Relaxed crystal structures

CaSn4Te5 (I4/m), relaxed in r2SCAN+rVV10:
{"group": "I4/m", "cell": {"a": 10.042, "c": 6.339}, "sites": [["Ca", "2a", 0, 0, 0], ["Sn", "8h", 0.2005, 0.3978, 0], ["Te", "2b", 0, 0, 0.5], ["Te", "8h", 0.3002, 0.0994, 0]]}

CaPb4Te5 (I4/m), relaxed in r2SCAN+rVV10:
{"group": "I4/m", "cell": {"a": 10.231, "c": 6.468}, "sites": [["Ca", "2a", 0, 0, 0], ["Pb", "8h", 0.2, 0.4005, 0], ["Te", "2b", 0, 0, 0.5], ["Te", "8h", 0.2957, 0.0989, 0]]}

CaSn4Te5 (P4/mmm), relaxed in r2SCAN+rVV10:
{"group": "P4/mmm", "cell": {"a": 6.344, "c": 31.734}, "sites": [["Ca", "2g", 0, 0, 0.2005], ["Ca", "2g", 0, 0, 0.4001], ["Sn", "1a", 0, 0, 0], ["Sn", "1c", 0.5, 0.5, 0], ["Sn", "2h", 0.5, 0.5, 0.1999], ["Sn", "2h", 0.5, 0.5, 0.4], ["Sn", "4i", 0, 0.5, 0.0997], ["Sn", "4i", 0, 0.5, 0.2999], ["Sn", "2e", 0, 0.5, 0.5], ["Te", "2f", 0, 0.5, 0], ["Te", "4i", 0, 0.5, 0.1999], ["Te", "4i", 0, 0.5, 0.4], ["Te", "2g", 0, 0, 0.1001], ["Te", "2g", 0, 0, 0.3002], ["Te", "1b", 0, 0, 0.5], ["Te", "2h", 0.5, 0.5, 0.0995], ["Te", "2h", 0.5, 0.5, 0.2998], ["Te", "1d", 0.5, 0.5, 0.5]]}

CaSn4Te5 (Imm2), relaxed in r2SCAN+rVV10:
{"group": "Imm2", "cell": {"a": 4.476, "b": 31.797, "c": 4.489}, "sites": [["Ca", "2a", 0, 0, 0], ["Te", "2b", 0, 0.5, -0.0004], ["Te", "4d", 0, 0.1003, 0.0034], ["Sn", "4d", 0, 0.3998, -0.0184], ["Sn", "4d", 0, 0.2005, 0.9832], ["Te", "4d", 0, 0.3002, 1.0018]]}
